Relaxed surfaces of Ga2O3 (C2/m)

Miller indices refer to the conventional cell with roughly a = 19.1 Å, b = 2.9 Å, c = 9.7 Å, beta = 115.1°. A slab's termination, or an adsorbate's site, needn't be the most stable one. Unless it was free, the lattice is the bulk crystal's, which may come from another functional.

A (10-1) slab (24 Ga and 36 O atoms), relaxed in r2SCAN with the first 24 atoms held:
60
Lattice="2.9527 0 0 0 17.6497 0 0 0 29.6207" pbc="T T F"
Ga 0 10.721 11.963
O 1.476 15.299 11.969
O 0 12.844 12.652
Ga 1.476 17.421 12.658
O 1.476 10.512 13.442
Ga 0 14.911 13.489
O 1.476 1.379 13.566
O 0 16.778 13.732
Ga 1.476 12.436 14.323
O 0 8.115 14.371
O 1.476 14.279 14.469
Ga 0 1.112 14.81
Ga 0 9.937 14.81
O 1.476 5.594 15.152
Ga 1.476 7.437 15.297
O 0 11.758 15.25
O 0 3.095 15.889
O 1.476 0.844 16.055
Ga 0 4.962 16.131
O 1.476 9.361 16.179
Ga 1.476 2.452 16.963
O 0 7.03 16.969
O 1.476 4.575 17.651
Ga 0 9.152 17.657
O 0 6.379 6.716
Ga 1.476 5.406 7.579
O 0 4.294 8.118
Ga 0 7.667 8.068
O 0 9.435 8.54
O 0 1.157 8.624
O 1.476 6.938 8.896
Ga 0 2.922 9.34
O 1.476 16.332 9.331
Ga 1.476 0.553 9.597
Ga 1.476 9.513 9.85
O 0 13.876 10.155
O 1.476 2.601 10.322
Ga 0 15.769 10.308
O 1.476 11.347 10.843
O 0 9.126 11.039
Ga 1.476 13.31 11.139
O 0 17.575 11.206
O 0 2.298 18.415
Ga 1.476 6.563 18.482
O 0 10.747 18.581
O 1.476 8.526 18.777
Ga 0 4.104 19.313
O 1.476 17.272 19.299
O 0 5.997 19.466
Ga 1.476 10.36 19.771
Ga 1.476 1.671 20.024
O 1.476 3.541 20.289
Ga 0 16.951 20.281
O 1.476 12.936 20.725
O 0 1.067 20.997
O 0 10.438 21.081
O 0 15.579 21.503
Ga 0 12.206 21.553
Ga 1.476 14.468 22.042
O 0 13.494 22.905

A (311) slab (40 Ga and 60 O atoms), relaxed in r2SCAN with the first 32 atoms held:
100
Lattice="10.4846 0 0 2.6435 10.2955 0 0 0 25.9954" pbc="T T F"
O 6.902 0.065 11.723
O 9.246 1.387 11.718
O 9.268 4.381 11.691
O 9.33 7.405 11.66
O 12.385 9.032 11.712
O 6.992 2.934 11.797
O 6.967 5.878 11.785
O 4.63 1.406 11.922
O 4.692 4.43 11.891
O 4.714 7.425 11.864
O 7.058 8.746 11.859
O 4.218 10.075 11.869
Ga 5.026 2.935 12.925
Ga 5.143 5.932 12.929
Ga 5.254 8.959 12.913
Ga 0 0 12.998
Ga 5.242 0 12.998
Ga 7.874 1.337 13.083
Ga 7.985 4.363 13.066
Ga 8.102 7.361 13.07
O 8.91 0.22 14.126
O 6.07 1.549 14.137
O 8.414 2.871 14.132
O 8.436 5.865 14.105
O 8.498 8.889 14.073
O 6.161 4.417 14.211
O 6.136 7.362 14.198
O 0.743 1.264 14.283
O 3.798 2.89 14.336
O 3.86 5.914 14.304
O 3.882 8.908 14.277
O 6.226 10.23 14.272
O 5.21 1.154 6.824
O 4.891 4.18 6.805
O 5.06 7.235 6.808
O 7.549 5.6 7.131
O 8.07 0.103 7.25
O 9.198 8.404 7.168
Ga 5.662 5.657 7.429
O 12.48 7.78 7.388
Ga 8.838 10.213 7.637
Ga 5.05 2.68 7.669
O 9.557 2.905 7.708
Ga 3.705 7.824 7.749
Ga 11.026 8.647 7.907
Ga 8.342 7.05 7.973
Ga 8.685 4.403 8.08
Ga 9.077 1.264 8.242
O 9.554 5.903 8.887
O 10.057 0.033 9.281
O 5.375 5.78 9.323
O 4.405 8.411 9.354
O 8.127 10.222 9.383
O 5.27 2.846 9.481
O 7.473 7.554 9.525
O 7.811 1.507 9.632
O 10.387 8.777 9.628
O 7.708 4.249 9.657
Ga 5.753 7.351 10.303
Ga 5.917 4.383 10.44
Ga 5.892 1.383 10.48
Ga 8.634 8.771 10.522
Ga 3.304 9.328 10.481
Ga 8.802 5.872 10.674
Ga 11.219 10.11 10.677
Ga 8.572 2.879 10.76
Ga 4.556 7.417 15.236
Ga 1.909 0.185 15.318
Ga 4.326 4.423 15.321
Ga 9.824 0.967 15.514
Ga 4.494 1.524 15.474
Ga 7.236 8.913 15.515
Ga 7.212 5.913 15.555
Ga 7.375 2.945 15.693
O 5.42 6.047 16.339
O 2.741 1.518 16.367
O 5.317 8.789 16.363
O 5.655 2.741 16.471
O 7.858 7.45 16.515
O 5.001 0.073 16.612
O 8.723 1.884 16.642
O 7.753 4.515 16.672
O 3.071 10.262 16.714
O 3.574 4.393 17.108
Ga 4.051 9.031 17.754
Ga 4.443 5.893 17.915
Ga 4.786 3.245 18.023
Ga 2.102 1.649 18.088
Ga 9.423 2.471 18.247
O 3.571 7.391 18.287
Ga 8.078 7.615 18.326
Ga 4.29 0.083 18.358
O 0.648 2.515 18.607
Ga 7.466 4.639 18.566
O 5.058 10.193 18.746
O 3.931 1.891 18.827
O 5.58 4.695 18.865
O 8.068 3.06 19.187
O 8.237 6.116 19.19
O 7.918 9.142 19.171

A (51-3) slab (40 Ga and 60 O atoms), relaxed in r2SCAN with the first 20 atoms held:
100
Lattice="10.7318 0 0 -3.8836 11.5229 0 0 0 22.8412" pbc="T T F"
O -0.01 8.815 11.212
O -1.648 11.321 11.184
Ga 5.179 3.402 11.285
O 1.627 6.272 11.275
O 6.299 9.66 11.251
Ga 0 0 11.421
Ga 6.75 0.848 11.371
O 4.554 1.228 11.429
Ga 2.377 1.719 11.376
O 3.087 3.695 11.406
Ga 3.424 5.761 11.421
O 3.762 7.828 11.435
O 2.295 10.295 11.412
Ga 4.471 9.804 11.465
Ga 0.098 10.675 11.47
O 0.549 1.863 11.59
O 6.858 2.708 11.629
O 5.221 5.251 11.566
Ga 1.669 8.121 11.557
O 8.496 0.202 11.658
O 1.209 2.229 6.504
O -0.669 4.504 6.844
O 5.646 5.809 6.836
O -2.36 7.185 7.107
Ga 2.602 1.435 7.153
O 4.388 1.001 7.262
Ga 0.949 3.852 7.264
O 2.974 4.143 7.315
O 6.684 9.154 7.321
O -1.602 10.988 7.329
Ga 3.956 5.688 7.389
Ga -2.203 9.083 7.37
O 2.048 9.977 7.424
Ga -0.929 6.111 7.539
Ga 6.467 7.25 7.48
O 3.526 7.509 7.455
Ga 0.323 10.628 7.529
Ga 1.758 8.1 7.64
O 1.01 6.411 7.685
O -0.259 8.768 7.698
Ga 4.75 1.321 9.167
O 2.656 1.65 9.22
Ga 3.038 3.763 9.248
O 1.166 4.041 9.192
O 5.878 7.619 9.231
O -2.259 9.256 9.312
Ga 6.355 9.525 9.309
Ga 2.532 10.319 9.289
Ga -1.963 11.235 9.313
O 4.831 3.165 9.449
O 3.49 5.751 9.445
Ga 4.012 7.731 9.368
O 0.267 10.918 9.436
O 6.485 0.668 9.504
O -0.807 6.455 9.479
O 2.031 8.373 9.53
O 4.3 9.707 9.505
O -3.795 11.382 9.458
Ga 0.975 5.813 9.602
Ga -0.768 8.272 9.654
Ga 7.616 3.251 13.187
Ga 5.873 5.71 13.24
O 2.548 1.816 13.336
O 4.817 3.15 13.311
O 0.363 10.855 13.337
O 10.643 0.141 13.383
O 6.581 0.605 13.405
O 7.655 5.068 13.362
O 3.359 5.772 13.396
O 2.017 8.358 13.392
Ga 8.811 0.287 13.528
Ga 0.493 1.998 13.532
O 9.107 2.267 13.529
Ga 2.837 3.792 13.473
Ga 4.316 1.204 13.552
O 0.97 3.904 13.61
O 5.682 7.482 13.65
Ga 3.81 7.76 13.593
O 4.192 9.873 13.621
Ga 2.099 10.202 13.675
O 7.107 2.755 15.143
Ga 5.09 3.423 15.201
O 5.838 5.112 15.156
Ga 6.526 0.895 15.312
Ga 7.777 5.412 15.302
O 4.8 1.546 15.417
O 3.322 4.014 15.386
Ga 0.381 4.273 15.361
O 8.45 0.535 15.512
O 0.164 2.369 15.521
Ga 9.051 2.44 15.471
Ga 2.892 5.835 15.452
O 3.874 7.38 15.527
Ga 5.9 7.671 15.577
O 2.46 10.522 15.58
O 9.208 4.338 15.734
Ga 4.246 10.088 15.688
O 1.202 5.714 16.006
O 7.518 7.019 15.998
O 5.639 9.294 16.337

A (20-3) slab (32 Ga and 48 O atoms), relaxed in r2SCAN with the first 39 atoms held:
80
Lattice="2.9527 0 0 1.4764 26.3965 0 0 0 28.5852" pbc="T T F"
O 1.476 13.666 11.382
Ga 1.476 25.594 11.484
O 2.953 11.126 11.587
O 1.476 8.687 11.921
O 2.953 6.158 12.379
Ga 1.476 15.62 12.46
O 1.476 3.534 12.668
O 2.953 25.096 12.656
Ga 2.953 12.997 12.801
O 2.953 0.941 12.919
Ga 1.476 5.316 13.16
Ga 2.953 7.863 13.156
Ga 1.476 10.41 13.151
O 2.953 14.785 13.393
Ga 2.953 2.729 13.511
O 1.476 12.192 13.643
O 1.476 17.027 13.656
Ga 1.476 0.106 13.852
O 2.953 9.568 13.932
O 1.476 7.039 14.39
O 2.953 4.6 14.724
Ga 2.953 16.528 14.827
O 1.476 2.06 14.93
O 1.476 26.018 15.264
O 2.953 23.488 15.722
Ga 2.953 6.554 15.802
O 1.476 16.03 15.999
O 1.476 20.864 16.011
Ga 1.476 3.931 16.143
O 2.953 18.271 16.261
Ga 2.953 1.343 16.494
Ga 1.476 22.647 16.503
Ga 2.953 25.193 16.498
O 1.476 5.719 16.735
Ga 2.953 20.059 16.853
O 2.953 3.126 16.986
O 2.953 7.96 16.998
Ga 1.476 17.437 17.194
O 1.476 0.502 17.275
O 2.953 23.283 7.898
Ga 1.476 22.158 8.629
O 1.476 15.172 9.035
O 2.953 21.022 8.979
O 2.953 17.88 9.095
O 2.953 4.928 9.347
Ga 2.953 24.407 9.343
O 2.953 12.555 9.354
Ga 1.476 6.016 9.455
O 2.953 7.352 9.624
O 1.476 9.946 9.565
Ga 1.476 16.909 9.69
Ga 2.953 14.338 9.87
Ga 2.953 19.511 10.121
Ga 1.476 11.717 10.196
O 1.476 23.636 10.163
Ga 2.953 9.049 10.265
O 2.953 25.995 10.262
O 2.953 16.081 11.097
O 1.476 19.321 11.065
O 1.476 24.482 17.794
O 2.953 22.083 18.026
Ga 1.476 7.438 18.099
O 1.476 19.651 18.32
O 2.953 17.156 18.617
O 1.476 14.42 18.953
Ga 2.953 23.709 19.046
O 2.953 7.242 19.412
O 1.476 9.746 19.498
Ga 1.476 21.263 19.541
Ga 2.953 13.85 19.815
Ga 2.953 18.728 19.842
Ga 1.476 16.199 20.126
O 1.476 23.162 20.059
Ga 2.953 8.891 20.201
O 2.953 20.544 20.399
O 2.953 12.24 20.689
O 1.476 17.989 20.697
O 2.953 15.405 20.939
Ga 1.476 11.05 21.035
O 2.953 9.956 21.736
